Relaxed structures from a DFT study of the aqueous equilibrium [BiF2(H2O)5]⁺ ⇌ [BiF2(OH)(H2O)2] + 2 H2O + H⁺

They can include metastable forms and fragments. Learned potentials proposed many of the starting structures.

A dissolved species (1 Bi, 2 F, 8 H and 4 O atoms, charge +1, singlet), relaxed in B3LYP-D4 in a continuum of water:
15
pbc="F F F"
Bi 0.393 -0.023 -0.168
F 2.325 -0.399 0.647
F 0.658 -1.835 -1.246
O 0.24 1.344 2.133
O 1.659 0.931 -2.136
O -2.093 -0.596 -0.897
O -0.32 -1.6 1.542
H -2.133 -1.004 -1.778
H 1.41 1.853 -2.323
H -0.416 2.058 2.078
H -1.175 -2.011 1.324
H 1.075 1.789 2.351
H 1.486 0.447 -2.961
H -2.654 0.194 -0.961
H -0.455 -1.147 2.394

A dissolved species (1 Bi, 2 F, 6 H and 3 O atoms, charge +1, singlet), relaxed in B3LYP-D4 in a continuum of water:
12
pbc="F F F"
Bi -0.235 0.6 -0.116
F 0.598 2.484 0.414
F 0.924 -0.235 1.411
O -1.733 0.92 1.834
O -0.051 -1.881 -0.846
O 1.847 0.48 -1.364
H -2.636 1.176 1.577
H -1.834 0.122 2.382
H 0.066 -2.498 -0.104
H -0.849 -2.187 -1.308
H 2.029 1.281 -1.886
H 1.874 -0.262 -1.994

A dissolved species (1 Bi, 2 F, 4 H and 2 O atoms, charge +1, singlet), relaxed in B3LYP-D4 in a continuum of water:
9
pbc="F F F"
Bi -0.336 -0.173 -0.315
F -0.428 1.335 1.12
F 1.652 -0.592 0.146
O 0.719 1.591 -1.626
O -0.723 -1.577 1.638
H 1.263 1.247 -2.357
H 0.077 2.196 -2.041
H -1.632 -1.502 1.98
H -0.591 -2.525 1.455

A dissolved species (1 Bi, 2 F, 8 H and 4 O atoms, charge +1, singlet), relaxed in B3LYP-D4 in a continuum of water:
15
pbc="F F F"
Bi 0.354 0.23 -0.123
F 2.197 0.685 0.843
F -0.171 2.259 0.218
O -2.274 0.173 -0.514
O 0.961 -2.157 0.939
O -0.49 0.084 2.153
O 1.445 1.258 -2.164
H 1.356 0.699 -2.955
H 1.92 -2.305 0.98
H -2.534 -0.577 -1.075
H -1.437 0.302 2.217
H -0.406 -0.833 2.471
H 1.056 2.115 -2.41
H -2.592 0.96 -0.987
H 0.616 -2.893 0.407

A dissolved species (1 Bi, 2 F, 10 H and 5 O atoms, charge +1, singlet), relaxed in B3LYP-D4 in a continuum of water:
18
pbc="F F F"
Bi -0.183 0.277 0.286
F -1.456 0.78 1.948
F 0.597 2.258 0.458
O 0.21 0.724 -2.346
O 1.265 -0.187 2.25
O -1.046 -2.217 0.853
O 2.378 -0.39 -0.342
O -2.238 1.265 -0.778
H -0.189 1.557 -2.645
H 1.16 0.826 -2.517
H 0.863 -0.786 2.901
H 2.058 -0.645 1.919
H -1.47 -2.626 0.081
H -1.733 -2.214 1.54
H 2.877 0.379 -0.662
H 2.397 -1.022 -1.079
H -2.459 0.877 -1.642
H -3.03 1.143 -0.226

A dissolved species (1 Bi, 2 F, 12 H and 6 O atoms, charge +1, singlet), relaxed in B3LYP-D4 in a continuum of water:
21
pbc="F F F"
Bi 0.3 0.563 -0.33
F 0.72 2.539 0.407
F 0.816 1.159 -2.333
O 2.815 0.557 -0.238
O -1.739 0.731 1.516
O 1.193 -1.878 -1.147
O -1.554 -1.358 -1.252
O -1.766 1.806 -1.108
O 1.352 -0.269 2.064
H 3.016 0.224 0.656
H 3.183 -0.106 -0.846
H -1.961 -0.143 1.875
H -1.47 1.254 2.289
H 1.572 -2.399 -0.421
H 0.293 -2.231 -1.273
H -2.238 -1.509 -0.58
H -2.04 -1.054 -2.036
H -2.159 1.404 -1.901
H -2.408 1.649 -0.393
H 0.989 0.247 2.803
H 1.088 -1.185 2.249

A dissolved species with 12 outer waters (1 Bi, 2 F, 34 H and 17 O atoms, charge +1, singlet), relaxed in B3LYP-D4 in a continuum of water:
54
pbc="F F F"
Bi 0.117 0.668 0.465
F -1.323 1.004 2.098
F 1.049 2.603 0.925
O 0.836 1.25 -2.071
O 1.254 0.051 2.552
O -0.917 -1.711 0.503
O 2.192 -0.911 -0.31
O -1.729 1.944 -0.659
H 0.531 2.164 -2.286
H 1.822 1.251 -2.106
H 0.736 -0.732 2.897
H 2.16 -0.312 2.412
H -0.476 -2.193 -0.239
H -1.888 -1.691 0.297
H 2.738 -0.366 -0.923
H 1.747 -1.608 -0.848
H -2.19 1.299 -1.275
H -2.449 2.319 -0.084
O -3.563 -1.424 -0.003
H -3.802 -0.812 0.74
H -4.174 -2.173 0.05
O -0.373 3.691 -2.279
H -1.006 3.205 -1.699
H -0.862 3.875 -3.095
O 3.626 2.811 0.279
H 2.683 2.76 0.572
H 4.147 2.544 1.052
O 0.534 -2.651 -1.606
H 0.169 -2.096 -2.342
H 0.667 -3.542 -1.961
O -3.856 0.423 1.961
H -4.238 0.198 2.823
H -2.889 0.587 2.118
O 2.265 -3.611 3.102
H 2.802 -2.902 2.675
H 2.323 -4.369 2.501
O -3.79 2.922 0.809
H -4.04 2.081 1.257
H -4.537 3.138 0.231
O 3.499 -1.431 1.954
H 4.446 -1.226 1.926
H 3.158 -1.33 1.027
O -0.116 -2.185 3.126
H -0.462 -2.177 2.205
H 0.658 -2.797 3.107
O -0.479 -0.778 -3.267
H 0.051 -0.006 -2.934
H -0.359 -0.795 -4.228
O -2.894 0.119 -2.216
H -3.18 -0.511 -1.518
H -2.105 -0.29 -2.641
O 3.52 1.01 -1.724
H 4.272 1.033 -2.334
H 3.694 1.685 -1.014

A dissolved species with 12 outer waters (1 Bi, 2 F, 30 H and 15 O atoms, charge +1, singlet), relaxed in B3LYP-D4 in a continuum of water:
48
pbc="F F F"
Bi -0.307 0.804 -0.388
F -0.022 2.937 0.2
F 1.134 0.449 1.141
O -1.757 0.628 1.515
O -0.14 -1.623 -0.645
O 1.744 1.017 -1.614
H -2.592 1.16 1.361
H -2.042 -0.296 1.756
H 0.327 -2.159 0.069
H -1.063 -2.001 -0.692
H 1.616 1.581 -2.431
H 2.045 0.111 -1.906
O 3.142 -2.731 -4.382
H 2.996 -3.691 -4.391
H 2.68 -2.408 -5.172
O -2.489 -1.883 2.172
H -3.256 -1.933 2.762
H -1.712 -2.201 2.702
O 2.319 -1.546 -2.049
H 2.574 -1.985 -2.896
H 1.41 -1.833 -1.833
O 3.239 -1.288 0.61
H 3.095 -1.42 -0.351
H 2.614 -0.57 0.833
O 1.163 -3.089 1.13
H 0.759 -2.93 2.014
H 1.993 -2.56 1.111
O 1.373 2.724 -3.627
H 0.62 2.513 -4.2
H 1.064 3.472 -3.053
O -0.194 -2.496 3.461
H -0.144 -3.03 4.269
H 0.155 -1.595 3.697
O -2.619 -2.637 -0.467
H -3.311 -2.112 -0.898
H -2.688 -2.42 0.494
O 0.575 4.615 -1.833
H 1.3 5.202 -1.572
H 0.406 4.049 -1.046
O 0.768 0.007 3.794
H 0.874 0.24 2.846
H 0.089 0.616 4.125
O -2.267 4.352 0.694
H -1.424 3.879 0.506
H -2.441 4.877 -0.102
O -3.873 2.195 1.101
H -4.354 1.98 0.287
H -3.378 3.031 0.9

A dissolved species with 12 outer waters (1 Bi, 2 F, 36 H and 18 O atoms, charge +1, singlet), relaxed in B3LYP-D4 in a continuum of water:
57
pbc="F F F"
Bi -0.298 0.351 -0.192
F 1.186 0.467 1.527
F -1.349 2.336 0.17
O -0.375 -2.233 0.061
O -0.705 1.048 -2.697
O -2.7 -0.391 -0.953
O 1.475 2.148 -0.891
O -1.589 0.034 1.92
O 1.666 -0.857 -1.562
H 0.541 -2.531 0.3
H -0.986 -2.641 0.733
H 0.161 1.113 -3.15
H -1.179 0.305 -3.133
H -2.609 -0.774 -1.86
H -3.189 0.466 -1.067
H 1.123 3.058 -0.728
H 2.285 2.048 -0.325
H -1.148 -0.558 2.579
H -2.467 -0.384 1.765
H 1.205 -1.571 -2.055
H 1.97 -0.228 -2.252
O 2.013 1.244 -3.341
H 1.982 1.801 -2.525
H 2.652 1.653 -3.944
O 2.266 -2.801 0.46
H 2.37 -2.407 1.354
H 2.427 -2.069 -0.165
O 3.51 1.548 0.768
H 2.77 1.111 1.243
H 3.803 2.288 1.346
O -3.853 -1.427 1.238
H -4.787 -1.2 1.356
H -3.606 -1.153 0.32
O -1.978 -3.336 1.951
H -2.768 -2.777 1.787
H -1.514 -2.892 2.694
O 0.094 4.456 -0.427
H 0.341 4.952 0.368
H -0.564 3.786 -0.121
O -3.759 2.102 -0.913
H -2.893 2.358 -0.514
H -3.798 2.57 -1.76
O -2.053 -1.237 -3.456
H -1.378 -1.941 -3.29
H -2.614 -1.54 -4.186
O -0.526 -1.762 3.726
H 0.454 -1.762 3.594
H -0.675 -1.614 4.672
O 2.069 -1.545 2.924
H 1.805 -0.715 2.448
H 2.799 -1.3 3.512
O -0.076 -2.823 -2.558
H -0.324 -2.811 -1.6
H 0.132 -3.744 -2.776
O 4.426 3.677 2.314
H 4.012 4.515 2.054
H 4.226 3.592 3.26

A dissolved species (1 Bi, 2 F, 5 H and 3 O atoms, singlet), relaxed in B3LYP-D4 in a continuum of water:
11
pbc="F F F"
Bi -0.671 0.777 0.215
F -1.732 1.91 -1.273
F 0.18 2.633 0.92
O 0.861 0.652 -1.262
O 1.18 -0.478 1.639
O -1.665 -1.358 -1.073
H 0.937 -0.518 2.579
H -1.553 -2.16 -0.536
H 1.582 0.08 -0.951
H -1.149 -1.528 -1.878
H 2.03 -0.009 1.62

A dissolved species (1 Bi, 2 F, 7 H and 4 O atoms, singlet), relaxed in B3LYP-D4 in a continuum of water:
14
pbc="F F F"
Bi 0.211 0.138 -0.151
F 1.525 -1.571 -0.254
F 1.736 1.261 -1.19
O -1.564 -1.687 0.772
O 2.031 0.764 1.94
O -1.348 2.207 -0.826
O -0.596 -0.465 -2.06
H -1.826 2.002 -1.647
H 1.943 0.128 2.668
H -1.232 -2.136 1.566
H -0.105 -1.232 -2.398
H -2.043 2.343 -0.162
H -1.672 -2.395 0.117
H 2.941 0.644 1.624

A dissolved species (1 Bi, 2 F, 1 H and 1 O atoms, singlet), relaxed in B3LYP-D4 in a continuum of water:
5
pbc="F F F"
Bi -0.376 0.234 -0.911
F 1.378 -0.893 -1.201
F 0.83 1.84 -0.288
O -0.469 -0.427 1.096
H -1.362 -0.753 1.304

A dissolved species (1 Bi, 2 F, 7 H and 4 O atoms, singlet), relaxed in B3LYP-D4 in a continuum of water:
14
pbc="F F F"
Bi -0.303 0.052 0.074
F -0.874 1.429 1.638
F -2.352 -0.589 0.048
O 1.916 1.579 -0.082
O -0.396 -1.793 2.233
O -0.973 1.479 -1.402
O -0.24 -1.704 -1.994
H -0.789 -1.375 -2.725
H -0.228 2.033 -1.686
H -1.085 -1.542 2.869
H 2.525 1.394 0.651
H 0.43 -1.738 2.74
H 1.714 2.526 0
H 0.657 -1.751 -2.364

A dissolved species with 12 outer waters (1 Bi, 2 F, 29 H and 15 O atoms, singlet), relaxed in B3LYP-D4 in a continuum of water:
47
pbc="F F F"
Bi -1.964 0.491 0.184
F -3.261 1.763 -1.047
F -1.185 2.472 0.92
O -0.566 0.636 -1.403
O 0.006 -0.411 1.512
O -2.904 -1.342 -1.262
H -0.136 -0.238 2.483
H -2.391 -2.185 -1.145
H 0.154 -0.034 -1.367
H -2.792 -1.081 -2.214
H 0.843 0.057 1.252
O -2.547 2.24 -3.567
H -2.858 2.136 -2.636
H -1.62 2.536 -3.462
O -1.49 -3.642 -0.938
H -1.995 -4.309 -0.45
H -0.69 -3.464 -0.386
O 0.692 -2.834 0.47
H 0.386 -2.034 0.96
H 1.483 -3.152 0.972
O -0.43 0.175 4.096
H -1.166 -0.326 4.479
H -0.769 1.101 3.992
O 1.234 3.188 -0.023
H 1.038 3.2 -0.983
H 0.356 2.989 0.377
O 2.284 0.717 0.548
H 1.989 1.634 0.313
H 2.213 0.184 -0.273
O -2.635 -0.514 -3.868
H -1.784 -0.824 -4.213
H -2.549 0.472 -3.83
O 0.175 2.809 -2.678
H 0.837 2.56 -3.34
H -0.071 1.955 -2.212
O 1.605 -1.109 -1.421
H 1.34 -1.866 -0.84
H 1.921 -1.49 -2.253
O 2.992 -3.394 1.847
H 3.247 -2.467 2.085
H 2.86 -3.844 2.695
O -1.303 2.701 3.568
H -0.688 3.391 3.857
H -1.241 2.691 2.582
O 3.613 -0.779 2.439
H 4.563 -0.589 2.404
H 3.205 -0.172 1.777

A dissolved species with 12 outer waters (1 Bi, 2 F, 31 H and 16 O atoms, singlet), relaxed in B3LYP-D4 in a continuum of water:
50
pbc="F F F"
Bi -0.398 0.315 0.924
F -1.504 1.89 1.983
F -2.358 -0.105 0.024
O 1.641 1.487 2.116
O -1.214 -1.93 2.457
O -0.077 1.815 -0.598
O 0.327 -1.613 -0.686
H 0.191 -1.402 -1.646
H 0.595 1.537 -1.261
H -1.857 -1.724 3.181
H 2.46 1.116 1.677
H -0.335 -2.097 2.877
H 1.641 2.434 1.905
H -0.309 -2.344 -0.465
O -3.016 -1.247 4.389
H -3.208 -0.297 4.18
H -3.864 -1.706 4.281
O 4.029 1.25 -1.633
H 3.164 1.195 -2.111
H 4.644 0.715 -2.157
O -3.425 1.364 3.72
H -2.701 1.597 3.086
H -3.319 1.976 4.463
O -1.458 -3.431 0.227
H -1.453 -2.983 1.112
H -1.113 -4.322 0.389
O 0.391 3.361 -4.057
H -0.441 3.265 -3.531
H 0.128 3.213 -4.977
O 2.542 -2.154 0.778
H 1.798 -2.017 0.139
H 3.037 -2.921 0.454
O 3.747 0.325 0.945
H 3.855 0.644 0.015
H 3.395 -0.591 0.86
O 1.588 1.2 -2.807
H 1.242 1.961 -3.332
H 1.035 0.429 -3.068
O -2.576 0.201 -2.622
H -2.407 1.168 -2.669
H -2.558 0.024 -1.652
O -1.72 2.847 -2.378
H -2.278 3.551 -2.013
H -1.157 2.51 -1.615
O 1.381 -2.265 3.283
H 1.599 -3.111 3.702
H 1.836 -2.287 2.407
O -0.182 -0.858 -3.233
H -0.238 -1.495 -3.961
H -1.102 -0.49 -3.102

A dissolved species with 12 outer waters (1 Bi, 2 F, 35 H and 18 O atoms, singlet), relaxed in B3LYP-D4 in a continuum of water:
56
pbc="F F F"
Bi -0.768 1.04 -0.749
F -1.215 2.91 0.307
F -3.014 0.908 -0.71
O 1.558 2.117 -0.769
O -1.308 -0.958 1.242
O -1.009 2.218 -2.546
O -0.984 -0.986 -2.389
H -1.95 -1.201 -2.429
H -0.644 1.719 -3.304
H -2.194 -0.705 1.578
H 1.914 2.191 0.161
H -1.32 -1.933 1.065
H 1.425 3.024 -1.138
H -0.515 -1.798 -2.057
O 2.529 2.039 1.721
H 2.811 1.098 1.659
H 1.827 2.031 2.412
O 2.606 0.442 -2.712
H 1.862 0.391 -3.352
H 2.299 1.082 -2.031
O -0.96 -3.624 0.851
H -0.312 -3.728 1.585
H -0.417 -3.531 0.035
O -3.645 0.383 1.831
H -4.557 0.108 2.004
H -3.602 0.622 0.875
O -3.686 -1.2 -2.19
H -4.195 -0.937 -2.972
H -3.601 -0.381 -1.647
O 0.801 -3.671 3.046
H 0.871 -2.698 3.168
H 1.697 -3.959 2.814
O 0.666 4.296 -2.154
H 1.165 4.478 -2.965
H 0.001 3.597 -2.404
O 0.735 -0.893 2.986
H 0.725 -0.004 3.41
H -0.041 -0.876 2.366
O 0.437 -3.087 -1.463
H 0.611 -3.794 -2.103
H 1.318 -2.634 -1.306
O 2.954 -0.713 1.471
H 3.69 -1.112 1.96
H 2.146 -0.862 2.035
O 2.713 -1.776 -1.083
H 2.683 -0.993 -1.688
H 2.787 -1.402 -0.174
O -1.913 2.394 2.817
H -2.556 1.67 2.666
H -1.67 2.672 1.902
O 0.322 0.351 -4.331
H -0.2 -0.277 -3.774
H 0.247 0.035 -5.243
O 0.56 1.767 3.702
H -0.374 1.989 3.438
H 0.694 2.164 4.575
